Relaxed crystal structures

Mn13Co10B6 (Fm-3m), relaxed in r2SCAN:
{"group": "Fm-3m", "cell": {"a": 10.718}, "sites": [["Mn", "4a", 0, 0, 0], ["Co", "32f", 0.3811, 0.3811, 0.3811], ["Mn", "48h", 0, 0.1724, 0.1724], ["Co", "8c", 0.25, 0.25, 0.25], ["B", "24e", 0.2898, 0, 0]]}

Ta2Mn13Co8B6 (Fm-3m), relaxed in r2SCAN:
{"group": "Fm-3m", "cell": {"a": 10.796}, "sites": [["Mn", "4a", 0, 0, 0], ["Co", "32f", 0.3838, 0.3838, 0.3838], ["Mn", "48h", 0, 0.1729, 0.1729], ["Ta", "8c", 0.25, 0.25, 0.25], ["B", "24e", 0.2882, 0, 0]]}

Ta2Co13Ni8B6 (Fm-3m), relaxed in r2SCAN:
{"group": "Fm-3m", "cell": {"a": 10.455}, "sites": [["Co", "4a", 0, 0, 0], ["Ni", "32f", 0.3844, 0.3844, 0.3844], ["Co", "48h", 0, 0.1714, 0.1714], ["Ta", "8c", 0.25, 0.25, 0.25], ["B", "24e", 0.2692, 0, 0]]}

V3Co20B6 (Fm-3m), relaxed in r2SCAN:
{"group": "Fm-3m", "cell": {"a": 10.376}, "sites": [["V", "4a", 0, 0, 0], ["Co", "32f", 0.3804, 0.3804, 0.3804], ["Co", "48h", 0, 0.1717, 0.1717], ["V", "8c", 0.25, 0.25, 0.25], ["B", "24e", 0.2722, 0, 0]]}

Ta2VCo20B6 (Fm-3m), relaxed in r2SCAN:
{"group": "Fm-3m", "cell": {"a": 10.463}, "sites": [["V", "4a", 0, 0, 0], ["Co", "32f", 0.3839, 0.3839, 0.3839], ["Co", "48h", 0, 0.1721, 0.1721], ["Ta", "8c", 0.25, 0.25, 0.25], ["B", "24e", 0.2705, 0, 0]]}

Hf2TaCo20B6 (Fm-3m), relaxed in r2SCAN:
{"group": "Fm-3m", "cell": {"a": 10.584}, "sites": [["Ta", "4a", 0, 0, 0], ["Co", "32f", 0.3866, 0.3866, 0.3866], ["Co", "48h", 0, 0.1741, 0.1741], ["Hf", "8c", 0.25, 0.25, 0.25], ["B", "24e", 0.265, 0, 0]]}

Hf2CrCo20B6 (Fm-3m), relaxed in r2SCAN:
{"group": "Fm-3m", "cell": {"a": 10.548}, "sites": [["Cr", "4a", 0, 0, 0], ["Co", "32f", 0.3866, 0.3866, 0.3866], ["Co", "48h", 0, 0.1734, 0.1734], ["Hf", "8c", 0.25, 0.25, 0.25], ["B", "24e", 0.266, 0, 0]]}

Ta2CrCo20B6 (Fm-3m), relaxed in r2SCAN:
{"group": "Fm-3m", "cell": {"a": 10.454}, "sites": [["Cr", "4a", 0, 0, 0], ["Co", "32f", 0.3839, 0.3839, 0.3839], ["Co", "48h", 0, 0.172, 0.172], ["Ta", "8c", 0.25, 0.25, 0.25], ["B", "24e", 0.2732, 0, 0]]}

CrCo20Sn2B6 (Fm-3m), relaxed in r2SCAN:
{"group": "Fm-3m", "cell": {"a": 10.519}, "sites": [["Cr", "4a", 0, 0, 0], ["Co", "32f", 0.3856, 0.3856, 0.3856], ["Co", "48h", 0, 0.1713, 0.1713], ["Sn", "8c", 0.25, 0.25, 0.25], ["B", "24e", 0.2731, 0, 0]]}

Ta2MoCo20B6 (Fm-3m), relaxed in r2SCAN:
{"group": "Fm-3m", "cell": {"a": 10.496}, "sites": [["Mo", "4a", 0, 0, 0], ["Co", "32f", 0.3841, 0.3841, 0.3841], ["Co", "48h", 0, 0.1732, 0.1732], ["Ta", "8c", 0.25, 0.25, 0.25], ["B", "24e", 0.2683, 0, 0]]}
